Relaxed structures from a DFT study of interstitial H near the interface of SiO2 on Si(001) under 1.5% biaxial tension

They can include metastable forms and reference structures, such as a clean host or a free molecule. Learned potentials proposed many of the starting structures, and made any amorphous part.

A periodic cell (H7O69Si133, charge -1), relaxed in r2SCAN:
209
Lattice="11.0519 0 0 0 11.0519 0 0.5807 0.1501 29.684" pbc="T T T"
O 2.85 8.313 0.157
O 8.444 2.737 0.255
Si 1.692 7.212 0.616
Si 3.976 9.444 0.634
Si 1.314 1.278 0.714
Si 4.456 4.175 0.655
Si 9.292 9.241 0.721
Si 7.352 1.599 0.773
Si 7.584 7.5 0.754
Si 9.562 3.812 0.851
Si 2.869 5.502 1.85
Si 8.446 5.6 1.95
Si 5.67 8.33 1.915
Si 2.864 0.017 1.971
Si 5.757 2.815 2.049
Si 0.089 8.327 1.953
Si 8.42 11.005 2.062
Si 0.049 2.639 2.154
Si 4.301 6.871 3.24
Si 4.291 1.398 3.305
Si 1.509 4.137 3.292
Si 9.861 6.883 3.349
Si 1.466 9.699 3.331
Si 7.083 4.233 3.374
Si 6.948 9.709 3.374
Si 9.773 1.274 3.482
Si 2.897 8.27 4.592
Si 8.407 8.289 4.647
Si 5.623 0.042 4.723
Si 2.897 2.772 4.654
Si 8.416 2.774 4.703
Si 0.172 5.509 4.695
Si 5.646 5.554 4.693
Si 0.128 10.996 4.78
Si 1.515 1.384 6.034
Si 9.826 4.124 6.03
Si 4.271 4.153 6.023
Si 1.554 6.911 6.011
Si 7.039 6.93 6.037
Si 4.234 9.661 5.997
Si 7.026 1.418 6.055
Si 9.767 9.626 6.072
Si 11.187 2.747 7.397
Si 5.645 2.788 7.378
Si 2.907 5.531 7.378
Si 8.43 5.502 7.352
Si 11.179 8.249 7.366
Si 5.622 8.313 7.364
Si 2.875 11.04 7.37
Si 8.398 11.046 7.391
Si 4.248 1.405 8.692
Si 9.792 1.366 8.75
Si 1.537 4.124 8.722
Si 7.041 4.157 8.725
Si 9.859 6.814 8.695
Si 4.288 6.912 8.74
H 9.493 9.377 8.744
Si 1.485 9.657 8.715
Si 6.941 9.735 8.715
Si 8.606 8.466 9.811
Si 5.584 0.06 10.056
Si 2.931 2.779 10.068
Si 8.412 2.773 10.081
Si 11.205 5.465 10.059
Si 5.722 5.574 10.087
Si 2.883 8.306 10.065
Si 11.196 11.045 10.092
Si 7.164 7.01 11.326
Si 1.555 1.381 11.398
Si 6.977 1.414 11.417
Si 9.814 4.143 11.437
Si 4.334 4.17 11.405
Si 1.519 6.871 11.391
Si 4.243 9.727 11.415
Si 9.804 9.66 11.42
Si 5.686 8.332 12.643
Si 11.228 2.746 12.722
Si 2.959 5.538 12.743
Si 11.136 8.206 12.715
Si 8.339 11.01 12.677
Si 5.656 2.823 12.846
Si 8.434 5.562 12.761
Si 2.891 11.087 12.829
Si 9.746 1.334 13.915
Si 4.349 7.009 14.034
Si 1.457 9.572 14.003
Si 1.589 4.124 14.066
Si 6.98 9.668 14.087
Si 4.275 1.442 14.237
Si 7.088 4.23 14.187
Si 9.812 6.882 14.182
Si 11.037 10.912 15.222
Si 8.521 2.721 15.368
Si 11.276 5.46 15.434
Si 2.867 8.286 15.374
Si 5.83 5.841 15.475
Si 8.385 8.325 15.459
Si 5.678 11.07 15.51
Si 3.089 3.036 15.59
O 1.056 0.888 15.931
Si 10.28 3.687 16.617
Si 7.397 1.168 16.738
Si 4.264 4.714 16.692
Si 1.816 6.647 16.729
Si 4.096 9.758 16.709
Si 9.522 9.909 16.719
Si 7.016 7.235 17.044
Si 0.838 2.035 17.051
O 2.353 2.636 17.063
O 3.048 5.688 17.267
O 8.473 11.075 17.26
H 3.201 10.672 17.476
O 5.088 4.063 17.95
O 6.865 2.05 18.019
H 9.889 4.059 17.995
O 1.045 7.292 18.025
O 10.126 9.118 18.037
Si 5.5 8.655 18.174
O 11.405 1.234 18.378
Si 6.409 3.467 18.66
O 7.644 4.535 18.678
O 9.663 6.554 18.749
Si 10.738 7.785 18.743
Si 8.084 6.107 18.904
O 6.116 9.939 19.029
O 4.91 7.631 19.334
Si 11.131 1.217 19.96
O 5.95 3.16 20.169
O 11.157 8.243 20.245
O 9.533 1.156 20.303
O 0.746 2.566 20.532
O 7.817 6.37 20.507
Si 5.803 10.525 20.51
O 4.844 0.774 20.561
O 0.719 10.891 20.558
O 3.359 2.902 20.792
Si 4.692 7.783 20.934
Si 4.847 2.335 21.006
O 1.748 4.976 21.117
O 7.215 10.991 21.129
Si 11.102 9.553 21.195
Si 1.899 3.351 21.343
O 3.163 7.343 21.254
O 5.048 9.328 21.328
Si 8.762 0.239 21.41
O 9.539 9.873 21.5
O 5.647 6.809 21.8
Si 2.438 6.122 22.037
Si 7.129 6.185 21.965
O 7.071 4.626 22.441
O 5.339 2.537 22.54
O 0.815 9.232 22.578
O 8.859 1.017 22.815
O 1.654 2.912 22.875
O 3.583 5.314 22.851
O 1.396 6.731 23.111
O 7.884 7.03 23.129
Si 6.308 3.532 23.378
H 2.095 3.38 23.592
Si 0.714 8.075 23.702
O 10.232 7.748 24.017
O 7.317 2.591 24.23
Si 8.224 1.243 24.273
O 5.404 4.374 24.429
Si 4.018 5.19 24.391
Si 8.762 7.303 24.463
O 7.356 10.963 24.678
O 4.189 6.659 25.033
O 2.8 4.332 25.05
O 1.428 8.569 25.053
O 9.479 1.499 25.265
O 8.864 5.905 25.295
O 8.154 8.514 25.378
O 5.625 8.902 25.444
H 2.885 10.603 25.453
Si 7.049 9.683 25.648
O 0.816 2.751 25.875
Si 4.706 7.738 26.132
Si 2.239 9.472 26.129
Si 2.096 3.634 26.333
Si 10.377 2.274 26.362
O 9.577 3.656 26.716
Si 9.148 5.231 26.744
O 3.403 8.491 26.751
O 3.223 2.693 27.007
O 5.446 4.17 27.129
O 7.032 10.332 27.141
O 5.566 6.867 27.213
O 1.21 10.073 27.236
O 1.67 4.829 27.319
O 10.368 6.079 27.429
O 10.624 1.171 27.538
O 5.445 1.453 27.452
O 7.765 5.363 27.57
Si 4.672 2.856 27.71
Si 6.172 5.472 27.805
Si 6.244 0.236 28.195
Si 11.278 10.896 28.24
Si 0.615 5.583 28.283
O 10.151 9.879 28.826
O 1.43 6.791 28.986
H 7.873 7.409 29.003
O 5.192 10.345 28.993
O 7.322 0.956 29.155
O 4.487 3.173 29.287
O 11.104 4.491 29.32
H 2.433 2.343 29.386
O 5.881 5.403 29.401
O 1.034 0.305 29.556

A periodic cell (H7O69Si133, charge -1), relaxed in r2SCAN:
209
Lattice="11.0519 0 0 0 11.0519 0 0.5807 0.1501 29.684" pbc="T T T"
O 2.854 8.322 0.151
O 8.451 2.746 0.251
Si 1.698 7.218 0.61
Si 3.982 9.45 0.63
Si 1.32 1.283 0.708
Si 4.465 4.184 0.655
Si 9.3 9.249 0.722
Si 7.361 1.606 0.769
Si 9.568 3.821 0.846
Si 7.591 7.507 0.755
Si 2.876 5.512 1.847
Si 0.097 8.332 1.95
Si 5.675 8.338 1.91
Si 2.872 0.024 1.966
Si 5.769 2.823 2.048
Si 8.451 5.606 1.95
Si 0.059 2.65 2.145
Si 8.431 11.018 2.062
Si 4.311 6.878 3.238
Si 4.298 1.407 3.3
Si 1.515 4.146 3.286
Si 9.866 6.892 3.347
Si 1.475 9.706 3.326
Si 7.091 4.238 3.381
Si 6.956 9.716 3.366
Si 9.781 1.298 3.48
Si 2.907 2.784 4.648
Si 2.908 8.278 4.59
Si 8.402 8.289 4.645
Si 5.631 0.045 4.716
Si 8.436 2.796 4.725
Si 0.167 5.506 4.69
Si 5.661 5.568 4.697
Si 0.142 11.019 4.766
Si 1.529 1.396 6.026
Si 4.286 4.161 6.02
Si 1.554 6.908 5.989
Si 9.777 9.64 6.038
Si 4.248 9.668 5.999
Si 7.031 1.422 6.051
Si 9.821 4.167 6.07
Si 7.066 6.918 6.054
Si 0.169 8.29 7.311
Si 5.671 2.808 7.388
Si 11.192 2.752 7.38
Si 2.905 5.531 7.377
Si 8.521 5.62 7.436
Si 5.641 8.305 7.353
Si 2.896 11.061 7.362
Si 8.406 11.056 7.38
Si 4.278 1.407 8.688
Si 9.796 1.38 8.739
Si 1.545 4.102 8.716
Si 7.087 4.194 8.699
Si 4.286 6.919 8.732
Si 1.506 9.674 8.685
Si 6.974 9.707 8.718
Si 10.001 7.072 8.903
Si 5.609 0.05 10.05
H 10.896 7.993 9.966
Si 8.336 8.31 10.025
Si 2.925 2.747 10.064
Si 8.404 2.774 10.074
Si 11.229 5.432 10.064
Si 5.681 5.525 10.06
Si 2.869 8.297 10.056
Si 11.175 11.022 10.057
Si 1.53 1.357 11.391
Si 6.978 1.416 11.418
Si 4.311 4.141 11.413
Si 9.82 4.124 11.429
Si 1.513 6.858 11.385
Si 7.036 6.916 11.418
Si 9.761 9.615 11.355
Si 4.238 9.72 11.398
Si 11.22 2.73 12.727
Si 2.955 5.529 12.742
Si 11.121 8.195 12.679
Si 5.641 8.339 12.687
Si 8.341 11.008 12.652
Si 5.648 2.808 12.844
Si 8.445 5.535 12.78
Si 2.877 11.072 12.819
Si 9.735 1.322 13.912
Si 1.434 9.557 13.988
Si 1.585 4.114 14.061
Si 4.325 6.986 14.057
Si 6.984 9.674 14.082
Si 4.262 1.432 14.23
Si 7.073 4.214 14.194
Si 9.813 6.889 14.181
Si 11.029 10.904 15.217
Si 8.515 2.71 15.365
Si 11.27 5.451 15.428
Si 2.842 8.278 15.373
Si 5.826 5.833 15.485
Si 8.376 8.322 15.457
Si 5.669 11.065 15.506
Si 3.082 3.029 15.586
O 1.051 0.879 15.926
Si 10.274 3.678 16.612
Si 7.388 1.162 16.738
Si 4.257 4.703 16.696
Si 1.806 6.637 16.731
Si 4.085 9.748 16.701
Si 9.516 9.904 16.717
Si 0.833 2.026 17.046
Si 7.01 7.233 17.045
O 2.348 2.627 17.059
O 3.04 5.68 17.267
O 8.466 11.07 17.257
H 3.194 10.667 17.469
O 6.86 2.046 18.018
O 5.078 4.052 17.956
H 9.882 4.054 17.988
O 1.037 7.282 18.027
O 10.119 9.112 18.035
Si 5.491 8.652 18.171
O 11.402 1.228 18.375
Si 6.404 3.462 18.66
O 7.637 4.533 18.673
Si 10.732 7.78 18.744
O 9.658 6.548 18.75
Si 8.079 6.103 18.903
O 6.104 9.94 19.022
O 4.906 7.628 19.334
Si 11.131 1.216 19.957
O 5.953 3.156 20.172
O 11.152 8.242 20.244
O 9.533 1.156 20.3
O 0.748 2.565 20.527
O 7.811 6.367 20.504
Si 5.8 10.525 20.505
O 4.841 0.774 20.562
O 0.718 10.89 20.556
O 3.36 2.905 20.789
Si 4.69 7.783 20.934
Si 4.846 2.334 21.007
O 1.746 4.976 21.115
O 7.214 10.99 21.119
Si 11.1 9.552 21.194
Si 1.899 3.352 21.339
O 3.16 7.345 21.253
O 5.048 9.327 21.326
Si 8.761 0.24 21.407
O 9.538 9.874 21.501
O 5.645 6.81 21.802
Si 2.436 6.122 22.036
Si 7.126 6.185 21.964
O 7.069 4.627 22.44
O 5.336 2.537 22.542
O 0.815 9.232 22.576
O 8.854 1.021 22.809
O 3.583 5.316 22.849
O 1.654 2.911 22.871
O 1.394 6.731 23.11
O 7.884 7.031 23.126
Si 6.306 3.533 23.379
H 2.095 3.378 23.588
Si 0.714 8.075 23.7
O 10.231 7.752 24.014
O 7.316 2.593 24.231
Si 8.224 1.245 24.27
O 5.404 4.376 24.428
Si 4.017 5.192 24.389
Si 8.762 7.305 24.459
O 7.357 10.965 24.673
O 2.801 4.331 25.046
O 4.188 6.66 25.032
O 1.429 8.569 25.051
O 9.481 1.501 25.261
O 8.865 5.906 25.29
O 8.154 8.515 25.375
O 5.626 8.905 25.44
H 2.886 10.605 25.448
Si 7.05 9.686 25.645
O 0.819 2.752 25.874
Si 4.707 7.741 26.129
Si 2.24 9.475 26.125
Si 2.099 3.636 26.331
Si 10.379 2.277 26.359
O 9.58 3.659 26.712
Si 9.151 5.234 26.739
O 3.404 8.495 26.748
O 3.226 2.699 27.009
O 5.449 4.177 27.128
O 7.035 10.338 27.136
O 5.569 6.873 27.211
O 1.211 10.076 27.232
O 1.673 4.836 27.312
O 10.371 6.085 27.421
O 10.625 1.174 27.535
O 5.45 1.461 27.452
O 7.769 5.368 27.567
Si 4.676 2.862 27.711
Si 6.176 5.478 27.802
Si 6.25 0.243 28.192
Si 11.282 10.9 28.238
Si 0.619 5.591 28.276
O 10.155 9.883 28.826
O 1.435 6.798 28.98
H 7.884 7.417 29.002
O 5.198 10.351 28.989
O 7.329 0.962 29.153
O 4.494 3.18 29.288
O 11.106 4.5 29.311
H 2.441 2.345 29.378
O 5.888 5.411 29.399
O 1.04 0.31 29.551

A periodic cell (H7O69Si133, charge -1), relaxed in r2SCAN:
209
Lattice="11.0519 0 0 0 11.0519 0 0.5807 0.1501 29.684" pbc="T T T"
O 2.855 8.316 0.148
O 8.452 2.733 0.244
Si 1.698 7.215 0.611
Si 3.983 9.446 0.625
Si 1.321 1.282 0.717
Si 4.466 4.178 0.659
Si 9.298 9.247 0.724
Si 7.359 1.599 0.77
Si 9.565 3.811 0.841
Si 7.591 7.503 0.759
Si 2.875 5.506 1.848
Si 8.447 5.59 1.944
Si 0.1 8.331 1.95
Si 5.672 8.336 1.912
Si 2.884 0.024 1.962
Si 5.768 2.815 2.051
Si 8.426 11.012 2.064
Si 0.051 2.646 2.151
Si 4.305 6.874 3.241
Si 4.312 1.392 3.311
Si 1.516 4.139 3.288
Si 9.87 6.873 3.329
Si 1.491 9.704 3.318
Si 7.1 4.217 3.385
Si 6.945 9.72 3.369
Si 9.772 1.292 3.485
Si 2.909 2.774 4.647
Si 2.905 8.274 4.601
Si 8.408 8.28 4.607
Si 5.658 0.063 4.747
Si 8.399 2.749 4.744
Si 0.176 5.51 4.689
Si 5.652 5.548 4.684
Si 0.152 11.012 4.747
Si 1.524 1.393 6.029
Si 9.826 4.135 6.027
Si 4.282 4.15 6.022
Si 1.554 6.905 6.018
Si 7.044 6.933 6.018
Si 9.803 9.606 5.983
Si 4.251 9.673 5.992
Si 7.094 1.345 6.148
Si 8.431 5.525 7.35
Si 11.179 8.274 7.349
Si 0.15 2.777 7.385
Si 5.666 2.774 7.353
Si 2.916 5.53 7.368
Si 5.633 8.308 7.356
Si 2.889 11.049 7.362
Si 8.611 10.861 7.563
H 9.607 9.854 8.487
Si 4.262 1.413 8.682
Si 1.535 4.149 8.719
Si 7.036 4.164 8.706
Si 4.282 6.92 8.729
Si 9.81 6.899 8.699
Si 1.488 9.674 8.698
Si 6.967 9.671 8.747
Si 9.826 1.433 8.765
Si 5.603 0.054 10.044
Si 11.186 5.513 10.041
Si 8.412 8.284 10.013
Si 2.914 2.768 10.064
Si 8.408 2.803 10.076
Si 5.683 5.544 10.066
Si 2.881 8.317 10.053
Si 11.183 11.045 10.067
Si 1.547 1.364 11.401
Si 6.983 1.421 11.406
Si 4.311 4.154 11.408
Si 9.818 4.16 11.427
Si 1.518 6.886 11.384
Si 7.076 6.916 11.416
Si 9.771 9.642 11.366
Si 4.244 9.736 11.405
Si 11.228 2.749 12.712
Si 2.946 5.54 12.739
Si 11.127 8.22 12.698
Si 5.658 8.344 12.671
Si 8.342 11.012 12.66
Si 5.652 2.816 12.843
Si 8.445 5.536 12.8
Si 2.894 11.09 12.832
Si 9.746 1.336 13.904
Si 4.33 7.001 14.045
Si 1.45 9.577 13.996
Si 1.581 4.126 14.063
Si 6.986 9.676 14.085
Si 4.275 1.441 14.24
Si 7.075 4.214 14.203
Si 9.815 6.896 14.185
Si 11.035 10.918 15.218
Si 8.519 2.711 15.368
Si 11.273 5.463 15.435
Si 2.852 8.287 15.375
Si 5.825 5.84 15.481
Si 8.382 8.33 15.461
Si 5.678 11.071 15.512
Si 3.086 3.038 15.587
O 1.055 0.893 15.927
Si 10.275 3.687 16.614
Si 7.395 1.165 16.744
Si 4.26 4.712 16.697
Si 1.812 6.645 16.734
Si 4.092 9.757 16.706
Si 9.523 9.912 16.719
Si 0.837 2.037 17.05
Si 7.013 7.237 17.044
O 2.351 2.641 17.06
O 3.045 5.688 17.27
O 8.474 11.075 17.265
H 3.199 10.677 17.47
O 6.865 2.05 18.021
O 5.083 4.057 17.952
H 9.88 4.057 17.991
O 1.044 7.289 18.03
O 10.131 9.119 18.032
Si 5.496 8.657 18.172
O 11.405 1.236 18.376
Si 6.407 3.467 18.661
O 7.64 4.537 18.673
O 9.661 6.556 18.745
Si 10.737 7.786 18.745
Si 8.082 6.108 18.902
O 6.111 9.943 19.024
O 4.91 7.631 19.332
Si 11.133 1.218 19.959
O 5.952 3.162 20.171
O 11.153 8.245 20.246
O 9.535 1.158 20.299
O 0.749 2.567 20.529
O 7.816 6.371 20.503
Si 5.804 10.527 20.508
O 4.845 0.776 20.56
O 0.72 10.892 20.555
O 3.361 2.904 20.792
Si 4.693 7.784 20.934
Si 4.848 2.336 21.009
O 1.75 4.977 21.116
O 7.217 10.992 21.122
Si 11.103 9.555 21.196
Si 1.901 3.353 21.343
O 3.164 7.344 21.252
O 5.05 9.329 21.325
Si 8.764 0.243 21.409
O 9.541 9.877 21.502
O 5.649 6.81 21.798
Si 2.441 6.123 22.038
Si 7.13 6.186 21.964
O 7.072 4.627 22.437
O 5.341 2.537 22.542
O 0.819 9.234 22.576
O 8.859 1.024 22.81
O 1.654 2.913 22.874
O 3.587 5.316 22.851
O 1.398 6.733 23.11
O 7.888 7.031 23.125
Si 6.312 3.534 23.379
H 2.096 3.376 23.593
Si 0.718 8.077 23.701
O 10.234 7.752 24.01
O 7.321 2.594 24.23
Si 8.228 1.245 24.271
O 5.409 4.377 24.427
Si 4.021 5.192 24.392
Si 8.765 7.304 24.46
O 7.36 10.964 24.669
O 2.806 4.33 25.048
O 4.193 6.661 25.032
O 1.431 8.571 25.052
O 9.484 1.5 25.261
O 8.868 5.906 25.29
O 8.157 8.516 25.372
O 5.629 8.904 25.443
H 2.889 10.605 25.452
Si 7.054 9.686 25.644
O 0.821 2.752 25.875
Si 4.71 7.74 26.132
Si 2.242 9.475 26.128
Si 2.102 3.635 26.334
Si 10.381 2.276 26.36
O 9.581 3.658 26.711
Si 9.153 5.234 26.741
O 3.406 8.493 26.748
O 3.228 2.697 27.01
O 5.451 4.174 27.129
O 7.042 10.339 27.134
O 5.569 6.87 27.214
O 1.212 10.075 27.234
O 1.676 4.835 27.313
O 10.374 6.083 27.421
O 10.627 1.173 27.536
O 5.451 1.457 27.451
O 7.77 5.367 27.567
Si 4.679 2.859 27.713
Si 6.178 5.475 27.806
Si 6.25 0.237 28.191
Si 11.284 10.9 28.241
Si 0.619 5.587 28.278
O 10.157 9.884 28.829
O 1.434 6.793 28.982
H 7.882 7.417 29.006
O 5.2 10.338 28.978
O 7.326 0.954 29.155
O 4.497 3.176 29.289
O 11.105 4.491 29.308
H 2.438 2.353 29.392
O 5.89 5.405 29.402
O 1.044 0.311 29.551

A periodic cell (H7O69Si133, charge -1), relaxed in r2SCAN:
209
Lattice="11.0519 0 0 0 11.0519 0 0.5807 0.1501 29.684" pbc="T T T"
O 2.858 8.318 0.155
O 8.451 2.745 0.257
Si 1.698 7.217 0.613
Si 3.989 9.445 0.634
Si 1.316 1.281 0.712
Si 4.463 4.18 0.658
Si 9.295 9.243 0.732
Si 7.36 1.604 0.773
Si 7.587 7.503 0.773
Si 9.564 3.825 0.853
Si 2.876 5.51 1.85
Si 5.679 8.343 1.932
Si 2.874 0.021 1.96
Si 5.767 2.82 2.049
Si 8.459 5.61 1.97
Si 0.094 8.32 1.955
Si 0.051 2.646 2.148
Si 8.416 11.008 2.067
Si 4.307 6.876 3.246
Si 4.293 1.404 3.295
Si 1.514 4.14 3.283
Si 1.48 9.698 3.313
Si 7.089 4.236 3.381
Si 9.852 6.913 3.376
Si 6.978 9.697 3.401
Si 9.776 1.28 3.473
Si 2.915 2.791 4.648
Si 2.898 8.268 4.603
Si 5.615 0.033 4.706
Si 8.416 2.771 4.716
Si 0.163 5.502 4.679
Si 5.666 5.572 4.699
Si 8.498 8.383 4.73
Si 0.178 11.036 4.735
Si 1.538 1.408 6.011
Si 6.977 1.428 6.044
Si 9.825 4.134 6.04
Si 4.286 4.171 6.019
Si 1.56 6.867 6.002
Si 7.072 6.963 6.008
Si 4.242 9.662 6.007
Si 9.962 9.825 6.267
Si 8.415 5.523 7.346
Si 8.333 0.054 7.392
Si 11.187 2.741 7.382
Si 5.63 2.796 7.38
Si 2.913 5.519 7.38
Si 0.181 8.192 7.372
Si 5.644 8.299 7.359
H 10.852 10.719 7.378
Si 2.868 11.041 7.356
Si 4.253 1.384 8.689
Si 9.787 1.363 8.729
Si 1.516 4.129 8.717
Si 7.044 4.155 8.719
Si 4.283 6.918 8.735
Si 9.815 6.863 8.704
Si 1.479 9.656 8.696
Si 6.988 9.695 8.725
Si 8.413 8.275 10.004
Si 2.904 2.753 10.064
Si 8.417 2.78 10.078
Si 5.678 5.533 10.064
Si 11.186 5.496 10.061
Si 2.889 8.315 10.061
Si 11.173 11.026 10.059
Si 5.612 11.092 10.061
Si 1.527 1.357 11.399
Si 6.979 1.423 11.414
Si 4.304 4.144 11.41
Si 9.811 4.147 11.436
Si 1.525 6.877 11.386
Si 7.064 6.916 11.407
Si 9.769 9.632 11.372
Si 4.244 9.726 11.416
Si 11.218 2.74 12.721
Si 2.943 5.529 12.743
Si 11.129 8.205 12.697
Si 5.658 8.342 12.68
Si 8.334 11.007 12.66
Si 5.644 2.811 12.847
Si 8.441 5.538 12.795
Si 2.881 11.081 12.828
Si 9.74 1.323 13.909
Si 4.33 6.99 14.047
Si 1.443 9.569 13.998
Si 1.579 4.116 14.068
Si 6.987 9.67 14.093
Si 4.263 1.435 14.24
Si 7.068 4.214 14.2
Si 9.812 6.89 14.188
Si 11.031 10.909 15.224
Si 8.513 2.707 15.365
Si 11.269 5.455 15.436
Si 2.849 8.279 15.373
Si 5.821 5.833 15.488
Si 8.382 8.325 15.468
Si 5.671 11.065 15.511
Si 3.081 3.031 15.593
O 1.051 0.886 15.93
Si 10.27 3.679 16.614
Si 7.387 1.163 16.743
Si 4.254 4.706 16.704
Si 1.806 6.64 16.735
Si 4.088 9.748 16.706
Si 9.518 9.909 16.727
Si 7.011 7.232 17.047
Si 0.831 2.03 17.053
O 2.345 2.634 17.066
O 3.038 5.683 17.274
O 8.467 11.074 17.265
H 3.193 10.666 17.469
O 6.858 2.049 18.02
O 5.076 4.055 17.961
H 9.871 4.051 17.989
O 1.037 7.29 18.027
O 10.121 9.118 18.044
Si 5.492 8.651 18.176
O 11.4 1.229 18.378
Si 6.402 3.463 18.666
O 7.636 4.533 18.675
O 9.657 6.551 18.748
Si 10.732 7.783 18.75
Si 8.079 6.103 18.908
O 6.105 9.939 19.025
O 4.907 7.625 19.335
Si 11.13 1.213 19.963
O 5.952 3.154 20.176
O 9.533 1.153 20.303
O 11.151 8.239 20.25
O 0.749 2.562 20.53
O 7.814 6.365 20.508
Si 5.801 10.522 20.51
O 4.843 0.771 20.566
O 0.718 10.886 20.557
O 3.36 2.9 20.793
Si 4.69 7.778 20.937
Si 4.847 2.332 21.014
O 1.748 4.973 21.117
O 7.216 10.985 21.122
Si 11.102 9.55 21.201
Si 1.9 3.349 21.344
O 3.161 7.34 21.254
O 5.047 9.323 21.327
Si 8.761 0.238 21.412
O 9.54 9.873 21.507
O 5.646 6.806 21.802
Si 2.438 6.119 22.041
Si 7.128 6.182 21.969
O 7.07 4.623 22.442
O 5.338 2.534 22.547
O 0.82 9.229 22.58
O 8.853 1.023 22.812
O 1.653 2.909 22.875
O 3.584 5.312 22.853
O 1.394 6.728 23.112
O 7.885 7.029 23.128
Si 6.308 3.531 23.385
H 2.091 3.373 23.596
Si 0.716 8.073 23.705
O 10.231 7.75 24.012
O 7.317 2.591 24.235
Si 8.226 1.243 24.275
O 5.405 4.375 24.431
Si 4.017 5.191 24.395
Si 8.763 7.301 24.463
O 7.359 10.961 24.672
O 4.191 6.661 25.032
O 2.8 4.331 25.051
O 1.43 8.565 25.055
O 9.484 1.5 25.261
O 8.866 5.903 25.291
O 8.155 8.513 25.375
O 5.627 8.904 25.448
H 2.884 10.601 25.457
Si 7.053 9.684 25.649
O 0.821 2.748 25.879
Si 4.709 7.738 26.134
Si 2.239 9.47 26.133
Si 2.1 3.632 26.337
Si 10.38 2.272 26.363
O 9.582 3.656 26.713
Si 9.155 5.232 26.743
O 3.404 8.489 26.752
O 3.231 2.695 27.008
O 5.455 4.17 27.131
O 7.044 10.34 27.137
O 5.571 6.866 27.212
O 1.206 10.068 27.237
O 1.675 4.828 27.321
O 10.377 6.083 27.418
O 10.622 1.167 27.537
O 5.449 1.454 27.455
O 7.773 5.366 27.57
Si 4.679 2.857 27.715
Si 6.179 5.473 27.807
Si 6.254 0.238 28.196
Si 11.277 10.893 28.243
Si 0.62 5.59 28.281
O 10.151 9.878 28.834
O 1.44 6.797 28.979
H 7.877 7.407 29.022
O 5.209 10.337 28.988
O 7.331 0.965 29.152
O 4.493 3.177 29.29
O 11.099 4.504 29.316
H 2.434 2.347 29.384
O 5.889 5.406 29.402
O 1.038 0.307 29.552
